Relaxed structures from a DFT study of antisite disorder in Al3Ta (I4/mmm); D022 structure, long-range order parameter 0.00, where 1 is ordered and 0 random

They can include metastable forms, forms that only their symmetry keeps from distorting, and reference structures, such as a clean host or a free molecule. Many lattices were held, and may come from another functional. Learned potentials proposed many of the starting structures, and made any amorphous part.

A periodic cell (144 Al and 48 Ta atoms), relaxed in PBEsol with the lattice free:
192
Lattice="-8.0717 8.0566 -7.9429 4.006 12.1158 7.9967 12.1454 3.9998 -8.0047" pbc="T T T"
Al 4.183 14.094 -13.952
Al 2.139 11.996 -13.865
Al 0.061 11.97 -11.98
Al 2.136 10.05 -11.906
Al 6.092 10.069 -11.89
Al 4.133 12.107 -11.893
Al 2.208 14.103 -11.919
Al 6.168 14.189 -11.889
Al 4.117 16.089 -11.856
Al 6.082 18.043 -11.898
Ta 2.051 7.963 -9.961
Al 0.002 10.085 -9.972
Al 6.15 7.94 -9.903
Al 4.046 10.054 -9.9
Al 8.091 10.075 -9.949
Al 2.042 12.064 -9.911
Al 6.084 12.113 -9.908
Al 8.115 14.1 -9.921
Al 4.142 14.154 -9.877
Al 2.046 16.138 -9.91
Ta 4.063 18.148 -9.932
Al 6.069 20.123 -9.91
Ta 6.191 16.164 -9.834
Ta -2.081 10.129 -8.097
Al 10.172 5.915 -7.985
Al 4.044 7.957 -7.954
Ta -4.102 8.09 -8.037
Ta -0.091 8.065 -8.017
Al 1.962 10.039 -8.008
Ta -0.025 12.145 -7.985
Al 4.079 12.173 -7.953
Ta 1.991 14.107 -7.987
Al 4.084 16.116 -7.972
Al 2.03 18.094 -7.958
Al 8.101 20.172 -7.952
Al 1.922 6.048 -7.948
Al 6.164 10.111 -7.904
Al 10.066 10.088 -7.945
Al 8.137 12.126 -7.864
Al 10.08 14.07 -7.907
Al 6.206 14.187 -7.882
Ta 8.23 16.156 -7.859
Al 6.125 18.175 -7.934
Al 4.045 20.146 -7.889
Al 6.093 22.159 -7.9
Ta 6.151 5.966 -7.783
Al 8.137 8.011 -7.848
Al 6.065 3.943 -6.003
Al -4.08 6.063 -5.959
Al -6.034 8.016 -5.973
Al -2.122 8.084 -6.047
Al 1.872 8.105 -5.984
Ta 6.026 8.088 -5.952
Al 10.185 8.051 -5.959
Ta -4.118 10.133 -6.024
Al -0.097 10.119 -6.026
Al 12.158 10.065 -6.031
Al 4.003 10.151 -6.05
Al -2.097 12.121 -6.04
Al 1.965 12.117 -6.019
Al 4.036 14.203 -6.034
Al 1.893 16.061 -6.003
Ta -0.041 18.047 -5.958
Al 4.045 22.065 -5.982
Al 8.168 22.121 -5.957
Ta 8.322 5.931 -5.913
Ta 3.876 6.027 -5.895
Ta -0.073 6.055 -5.945
Al 8.115 10.072 -5.868
Al 10.114 12.145 -5.872
Al 6.115 12.184 -5.943
Al -0.109 14.11 -5.948
Al 10.205 16.054 -5.883
Ta 6.101 16.236 -5.928
Al 4.079 18.158 -5.936
Al 8.154 18.154 -5.894
Ta 6.149 20.11 -5.89
Al 10.164 20.183 -5.916
Ta 8.136 14.172 -5.823
Al 3.997 3.932 -4.085
Ta 6.118 5.887 -4.15
Al 8.191 8.017 -4.09
Ta 3.964 8.141 -4.09
Al -0.055 4.033 -3.985
Al -2.08 6.135 -3.968
Al 1.882 6.069 -3.999
Al -0.123 8.079 -3.96
Ta 10.236 10.036 -3.977
Al -2.096 10.054 -3.998
Al 1.944 10.11 -4.045
Al 6.008 10.155 -4.011
Ta 12.213 12.013 -3.987
Ta -3.995 12.144 -3.968
Al -0.092 12.106 -3.972
Al 3.992 12.191 -4.045
Al 6.089 14.18 -3.99
Al 4.03 16.104 -4.019
Al 2.063 18.079 -4.015
Al -3.989 4 -3.92
Ta -4.117 8.109 -3.944
Ta 8.094 12.117 -3.888
Al 1.948 14.063 -3.944
Al 10.214 14.118 -3.949
Ta -2.091 14.169 -3.919
Al 0.011 16.091 -3.89
Al 12.149 16.118 -3.882
Al 8.054 16.164 -3.895
Ta -2.087 17.999 -3.925
Al 6.103 18.125 -3.904
Al 10.139 18.138 -3.949
Ta 4.044 20.195 -3.941
Ta 8.161 20.165 -3.892
Al 4.023 1.931 -2.172
Ta 3.963 6.085 -2.229
Al 1.986 4.076 -2.055
Al 6.037 4.052 -2.09
Al 8.045 6.007 -2.083
Al 6.024 7.955 -2.144
Al 8.096 10.029 -2.1
Al 4.022 10.146 -2.083
Ta 6.011 12.231 -2.053
Al 1.96 20.188 -2.067
Al -0.04 2.014 -2.005
Al -0.097 6.087 -1.969
Al 2.079 8.183 -2.006
Al 1.903 12.008 -2.004
Al 10.165 12.094 -1.955
Al 3.994 14.08 -1.965
Ta 8.141 14.162 -2.029
Ta 2.146 16.051 -1.972
Ta 14.2 16.088 -1.997
Al 0.003 18.11 -2.031
Al 3.948 18.164 -2
Al -2.044 4.044 -1.943
Ta -2.093 8.097 -1.949
Al -0.011 10.038 -1.907
Ta -1.973 11.995 -1.947
Al -3.945 14.089 -1.884
Al -0.015 14.08 -1.929
Al 12.105 14.104 -1.918
Al -2.011 16.06 -1.928
Ta 5.936 16.09 -1.938
Al 10.126 16.136 -1.863
Al 8.098 18.094 -1.867
Al 12.154 18.085 -1.875
Al 4.015 4.059 -0.172
Al 5.932 6.058 -0.16
Al 6.11 10.041 -0.186
Al 2.011 2.035 -0.102
Al 2.011 6.09 -0.089
Ta 7.998 8.014 -0.098
Al 4.028 8.064 -0.088
Ta 8.08 12.001 -0.063
Al 0.037 16.12 -0.05
Ta -1.986 18.081 -0.072
Al -0.007 4.066 -0.042
Al 0.034 8.092 -0.034
Ta 2.09 10.132 0.025
Al 4.104 12.049 -0.009
Al 1.967 14.076 0.011
Al 6.116 14.085 0.01
Al 3.934 16.199 0.048
Ta 1.9 18.156 -0.031
Al -4.027 20.108 0.044
Ta 0.023 12.023 0.097
Al -1.918 14.044 0.144
Ta 10.043 14.107 0.102
Al 8.023 16.148 0.066
Al 12.177 16.078 0.055
Al 2.024 8.054 1.941
Al 4.009 14.043 1.936
Ta 5.916 16.086 1.912
Al 2.043 4.113 1.968
Al 4.029 6.113 1.965
Al 6.053 8.031 1.953
Al 0.057 10.008 2.022
Al 4.01 10.037 2.022
Al 6.06 11.941 1.972
Al 9.996 12.038 2.014
Al 2.028 12.071 2.019
Al 0.054 14.099 2.044
Al 7.987 14.076 1.965
Al 1.927 16.186 2.04
Al 7.982 12.041 3.939
Ta 10.093 14.102 3.9
Al 3.974 8.067 4.016
Al 3.981 12.031 3.97
Al 2.014 14.091 4.044
Al 5.941 14.142 3.956
Al 1.908 10.097 4.126
Ta 5.915 12.146 5.904
Al 3.996 10.082 5.999

A periodic cell (144 Al and 48 Ta atoms), relaxed in PBEsol with the lattice free:
192
Lattice="1.9717 -6.0655 12.081 -14.0834 1.9991 4.0595 -6.0202 -14.0722 -3.9733" pbc="T T T"
Al -8.055 -14.089 -2.067
Al -10.132 -12.029 -1.994
Al -5.994 -12.006 -1.999
Ta -6.065 -14.115 -0.183
Ta -9.94 -14.086 -0.119
Al -8.028 -12.053 -0.077
Al -2.085 -1.939 -0.064
Ta -16.069 -12.114 0.016
Al -12.027 -12.051 -0.016
Al -14.048 -10.126 0.026
Al -10.076 -10.013 0.01
Al -6.007 -10.036 0.005
Al -4.111 -8.064 0.022
Ta -6.108 -6.034 0.008
Al -4.028 -4.061 -0.033
Al -12.025 -8.007 0.064
Al -8.029 -8.033 0.064
Ta -9.971 -5.996 0.165
Al -12.008 -14.048 1.903
Al -8.015 -14.006 1.92
Al -10.005 -12.127 1.921
Al -6.051 -16.063 2.017
Ta -14.139 -12.154 1.998
Al -18.055 -12.056 2.034
Al -6.027 -12.128 1.958
Al -16.115 -10.12 2.014
Al -12.1 -10.139 2.047
Al -8.01 -10.099 1.958
Ta -3.972 -10.113 2.02
Al -14.051 -8.08 2.034
Al -2.016 -4.059 1.964
Al -4.035 -2.062 2.025
Ta -4.056 -14.155 2.07
Ta -18.077 -8.072 2.073
Al -5.994 -8.072 2.083
Ta -2.019 -8.066 2.063
Al -10.022 -8.032 2.13
Al -16.083 -6.093 2.09
Al -4.04 -6.134 2.085
Al -12.029 -6.047 2.144
Al -14.106 -4.079 2.12
Ta -5.942 -4.095 2.056
Al -7.977 -2.105 2.072
Al -12.159 -1.955 2.102
Al -6.05 -0.04 2.091
Ta -7.978 -6.072 2.193
Al -10.04 -4.087 2.211
Ta -8.024 -12.059 3.942
Al -8.079 -16.103 4.039
Al -12.058 -15.967 3.984
Al -10.067 -14.058 3.984
Al -12.128 -12.141 3.969
Ta -10.066 -10.16 3.984
Ta -18.102 -10.095 4.046
Al -14.085 -1.985 4.012
Al -1.972 -2.036 3.981
Al -8.058 -0.005 4.015
Al -12.11 0.072 3.968
Ta -4.132 -16.085 4.139
Al -18.088 -14.083 4.082
Al -14.164 -14.07 4.092
Al -6.057 -14.061 4.052
Al -16.079 -12.135 4.085
Al -3.997 -12.108 4.059
Al -14.146 -10.183 4.086
Al -5.983 -10.109 4.067
Al -2.037 -10.118 4.109
Al -12.092 -8.17 4.079
Al -16.11 -8.085 4.085
Al -8.033 -8.088 4.142
Ta -4.017 -8.125 4.128
Ta -14.081 -6.129 4.092
Al -1.985 -6.128 4.096
Al -16.104 -4.122 4.06
Al -3.988 -4.078 4.099
Al -7.97 -4.041 4.112
Al -10.128 -2.114 4.111
Ta -6.023 -2.088 4.056
Ta -6.022 -6.077 4.207
Al -10.02 -6.008 4.162
Ta -12.13 -4.077 4.151
Ta -1.895 -4.04 5.947
Al -3.917 -2.003 5.899
Al -10.043 -16.098 6.036
Al -6.167 -16.04 6.046
Ta -8.156 -13.947 5.992
Al -6.009 -12.105 6.026
Ta -8.118 -10.186 5.994
Al -12.14 -2 6.012
Ta -8.07 -1.893 6.007
Al -14.079 -0.073 6.008
Al -10.119 -0.037 5.986
Ta -4.146 -18.12 6.141
Al -12.039 -14.138 6.063
Al -4.038 -14.069 6.083
Ta -10.206 -12.046 6.05
Ta -16.102 -10.243 6.116
Al -4.039 -10.125 6.123
Al -12.055 -9.996 6.143
Al -2.031 -8.178 6.091
Ta -14.157 -8.145 6.127
Al -10.068 -8.079 6.086
Ta -6.026 -8.126 6.139
Al -12.134 -6.17 6.071
Al -8.058 -6.054 6.146
Al -3.991 -6.051 6.056
Al -14.123 -4.088 6.059
Al -10.028 -3.991 6.113
Al -6.088 -3.96 6.12
Al -14.079 -16.033 6.155
Ta -16.073 -14.003 6.165
Al -14.015 -12.111 6.181
Al -8.136 -15.967 8.033
Ta -0.063 -8.096 8.05
Al -1.985 -6.051 7.955
Al -4.014 -4.029 7.972
Al -14.058 -2.058 8.014
Al -4.09 -20.089 8.081
Al -10.048 -18.079 8.135
Al -6.159 -18.115 8.097
Ta -12.03 -16.126 8.092
Al -4.087 -16.13 8.106
Al -16.147 -16.024 8.135
Al -2.08 -14.13 8.12
Al -10.133 -14.033 8.081
Al -6.148 -14.024 8.064
Al -8.117 -12.051 8.124
Al -4.09 -12.108 8.122
Al -2.017 -10.156 8.149
Al -6.134 -10.142 8.061
Al -10.069 -10.045 8.129
Al -8.042 -8.086 8.067
Al -4.084 -8.075 8.125
Al -14.082 -6.142 8.135
Al -10.076 -6.007 8.124
Ta -6.041 -6.02 8.075
Al -12.091 -4.036 8.063
Ta -0.112 -4.026 8.087
Al -8.011 -3.936 8.054
Al -10.045 -1.979 8.111
Al -14.043 -14.137 8.155
Al -16.132 -12.12 8.199
Al -12.035 -12.06 8.202
Al -14.088 -10.088 8.167
Ta -12.032 -8.006 8.196
Ta -12.119 -2.055 10.025
Al -12.053 -18.1 10.117
Al -14.046 -16.142 10.138
Al -6.131 -16.145 10.081
Ta -10.066 -16.019 10.073
Ta -4.19 -14.153 10.062
Al -2.1 -12.177 10.124
Al -14.085 -12.142 10.126
Ta -6.092 -12.025 10.099
Al -4.081 -10.048 10.123
Al -0.022 -10.034 10.131
Al -2.075 -8.015 10.084
Al -4.081 -6.055 10.1
Al -0.155 -6.045 10.064
Ta -12.056 -5.943 10.138
Al -2.069 -4.085 10.105
Al -14.079 -4.041 10.135
Al -10.023 -4.027 10.109
Al -6.067 -4.048 10.073
Al -16.182 -14.144 10.172
Ta -12.08 -14.142 10.165
Al -8.095 -14.005 10.189
Al -16.094 -10.103 10.164
Al -11.973 -9.991 10.224
Ta -14.067 -8.172 10.175
Al -10.051 -8.024 10.247
Al -6.104 -8.024 10.204
Al -8 -6.106 10.158
Al -10.083 -12.007 10.259
Al -8.073 -10.032 10.253
Al -16.102 -16.12 12.11
Al -12.076 -12.068 12.129
Ta -12.073 -3.956 12.139
Al -8.041 -3.999 12.063
Al -14.094 -14.138 12.155
Al -14.126 -10.156 12.165
Al -6.037 -10.061 12.232
Al -12.109 -8.062 12.203
Al -4.015 -8.094 12.159
Al -6.049 -6.088 12.207
Ta -2.147 -6.05 12.19
Al -10.083 -6.04 12.157
Ta -8.055 -8.069 12.297
Ta -10.045 -10.043 12.356
Al -8.088 -6.051 14.135
Ta -12.17 -5.923 14.126
Al -10.051 -3.98 14.103

A periodic cell (144 Al and 48 Ta atoms), relaxed in PBEsol with the lattice free:
192
Lattice="-2.0385 -14.0386 -4.0472 14.0515 -1.9697 -4.0609 5.9856 -5.986 12.1063" pbc="T T T"
Al 12.078 -14.01 -6.059
Al 10.109 -11.984 -6.063
Al 12.102 -9.957 -6.081
Ta 10.048 -16.148 -5.961
Al 8.162 -14.044 -6.028
Ta 8.007 -11.935 -4.173
Al 9.993 -5.959 -4.157
Al 7.956 -16.166 -4.108
Ta 12.147 -15.987 -4.08
Al 6.001 -14.02 -4.14
Al 10.029 -14.006 -4.087
Al 10.02 -9.938 -4.133
Al 7.994 -7.956 -4.122
Al 12.037 -7.952 -4.124
Al 12.084 -4.004 -4.066
Al 14.018 -2.026 -4.054
Al 1.977 -14.128 -3.99
Al 3.937 -12.077 -4.022
Al 12.086 -12.008 -3.987
Ta 5.96 -9.965 -4.027
Ta 14.068 -9.919 -3.899
Al 8.007 -13.924 -2.19
Ta 9.911 -3.985 -2.229
Ta 11.964 -17.907 -2.074
Al 5.989 -15.987 -2.07
Ta 9.856 -16.04 -2.12
Al 5.983 -12.024 -2.108
Al 10.013 -11.98 -2.131
Al 7.981 -10.005 -2.06
Al 11.957 -9.877 -2.058
Al 7.966 -5.966 -2.123
Al 12.006 -5.961 -2.105
Ta 3.999 -5.932 -2.089
Al 14.059 -16.006 -1.982
Al 0.087 -14.07 -1.967
Ta 11.986 -14.13 -2.012
Al 3.997 -14.008 -2.001
Al 1.969 -11.985 -1.973
Al 13.993 -12.039 -2.022
Al 3.99 -10.018 -1.973
Al 1.973 -7.978 -1.979
Al 5.948 -8.028 -2.007
Al 9.956 -7.97 -2.019
Al 14.032 -7.879 -1.981
Al 14.094 -4.066 -2.001
Ta 6.007 -3.911 -2.032
Al 7.998 -1.974 -2.038
Al -0.007 -9.967 -1.866
Al 9.968 -18.007 -0.063
Al 7.959 -16.018 -0.055
Al 6.021 -14.013 -0.061
Al 9.908 -14.039 -0.106
Al 12.018 -12.021 -0.126
Al 10.01 -9.998 -0.095
Ta 13.937 -9.96 -0.135
Al 7.931 -7.927 -0.063
Ta 9.934 -5.91 -0.087
Al 13.976 -18.02 -0.001
Al 0.01 -16.034 -0.016
Al 11.964 -16.034 -0.002
Al 2.027 -14.028 0.034
Ta 14.067 -13.999 0.019
Al 0.037 -12.058 0.048
Al 4.006 -12.017 0.046
Al 7.955 -12.01 -0.04
Al 15.97 -11.931 -0.013
Al 5.968 -10.053 0.026
Al 4.001 -7.984 0.016
Al 16.044 -7.953 0.013
Ta 11.94 -7.882 -0.033
Al 2.069 -6.011 0.006
Al 5.948 -5.962 -0.029
Al 14.114 -5.971 -0.021
Ta 0.069 -4.077 0.022
Ta 12.051 -4.125 -0.009
Al 4.027 -3.974 0.003
Al 7.961 -3.989 -0.047
Al 2.028 -2.041 0.022
Al 5.958 -1.997 -0.002
Al 3.976 -16.035 0.09
Al 1.991 -9.96 0.111
Al 9.925 -7.98 1.841
Ta 7.978 -18.087 1.855
Ta 11.942 -13.967 1.859
Al 10.006 -11.951 1.883
Al 13.995 -11.912 1.933
Al 11.984 -9.933 1.893
Al 14.03 -7.989 1.895
Ta 13.958 -20.174 2.007
Al 15.863 -18.039 1.984
Al 6.014 -16.034 2.02
Al 9.967 -16.043 1.952
Al 14.035 -15.989 2.001
Al 7.973 -13.989 2.027
Ta 16.063 -13.933 2.006
Al 6.002 -12.017 2.038
Al 8.028 -9.976 2.016
Ta 16.008 -9.949 2.016
Al 6.021 -8.039 2.035
Al 7.977 -6.023 1.974
Al 11.965 -5.969 1.975
Al 16.01 -5.873 2.02
Ta 2.131 -4.059 2.037
Al 12.118 -18.079 2.105
Al 1.982 -16.031 2.147
Al 4.04 -14.049 2.09
Al 2.006 -12.055 2.054
Al 3.968 -9.998 2.137
Ta 2.008 -7.919 2.097
Al 4.058 -6.055 2.051
Al 5.98 -4.035 2.073
Ta 9.854 -4.016 2.119
Ta 4.119 -2.021 2.105
Ta 13.854 -13.999 3.905
Ta 10.036 -13.938 3.898
Al 12.015 -11.923 3.916
Al 12.038 -7.917 3.935
Al 15.986 -20.078 4.044
Al 9.947 -18.098 4.027
Al 5.975 -17.963 4.028
Ta 8.08 -16.075 3.96
Ta 11.871 -16.057 4.008
Al 16.023 -15.971 4.032
Al 8.036 -11.969 4.035
Al 15.979 -11.955 3.96
Ta 6.059 -10.011 4.036
Al 10.098 -9.921 3.965
Al 13.987 -9.921 3.992
Al 8.033 -7.998 4.017
Al 15.952 -7.972 3.978
Al 5.999 -5.98 4.039
Al 10.018 -6.019 3.96
Al 14.021 -5.91 3.989
Al 12.033 -20.032 4.088
Ta 14.026 -17.972 4.138
Al 6.054 -14.058 4.1
Ta 1.994 -14.026 4.069
Al 4.034 -12.019 4.094
Al 4.021 -8.035 4.072
Al 18.008 -6.041 4.101
Al 4.001 -3.972 4.109
Al 7.931 -3.969 4.095
Al 3.981 -15.975 4.21
Ta 16.021 -13.88 5.926
Al 10.102 -12.019 5.949
Ta 9.909 -20.056 6.043
Al 7.944 -18.096 6.037
Al 3.992 -17.99 6.041
Al 11.939 -18.018 6.049
Ta 13.986 -15.938 6.041
Al 8.042 -14.009 5.971
Al 11.874 -14.037 6.02
Al 13.896 -12.021 5.998
Al 18.061 -11.978 6.008
Al 3.999 -9.971 6.033
Al 8.083 -9.95 5.988
Ta 15.959 -9.956 5.97
Al 6.023 -7.953 5.98
Al 18.06 -8.016 5.958
Ta 10.103 -7.905 5.976
Ta 13.91 -7.915 5.983
Al 7.985 -5.976 5.99
Al 12.029 -5.93 6.011
Ta 6.102 -16.057 6.085
Ta 9.835 -16.117 6.113
Al 4 -14.022 6.061
Ta 6.037 -11.954 6.102
Al 11.974 -9.981 6.072
Al 3.99 -6.015 6.093
Al 5.936 -3.956 6.171
Al 13.884 -9.954 7.948
Al 5.983 -14.033 8.023
Al 8.057 -12.006 8.006
Al 10.081 -9.927 7.984
Al 3.979 -7.957 8.043
Al 8.018 -7.975 8.032
Al 16.033 -8.01 8.035
Al 12.007 -7.887 8.039
Ta 6.083 -6.008 8.035
Ta 9.922 -5.946 8
Al 5.97 -18.029 8.113
Al 4.036 -16.032 8.063
Al 9.935 -14.058 8.076
Ta 11.883 -12.07 8.11
Ta 4.024 -12.03 8.051
Al 5.948 -10.015 8.11
Al 7.905 -15.989 8.165
Al 5.94 -12.055 10.129
Al 7.954 -10.019 10.072
Ta 5.971 -8.037 10.057
Al 9.99 -7.958 10.054
Ta 7.986 -5.963 10.128
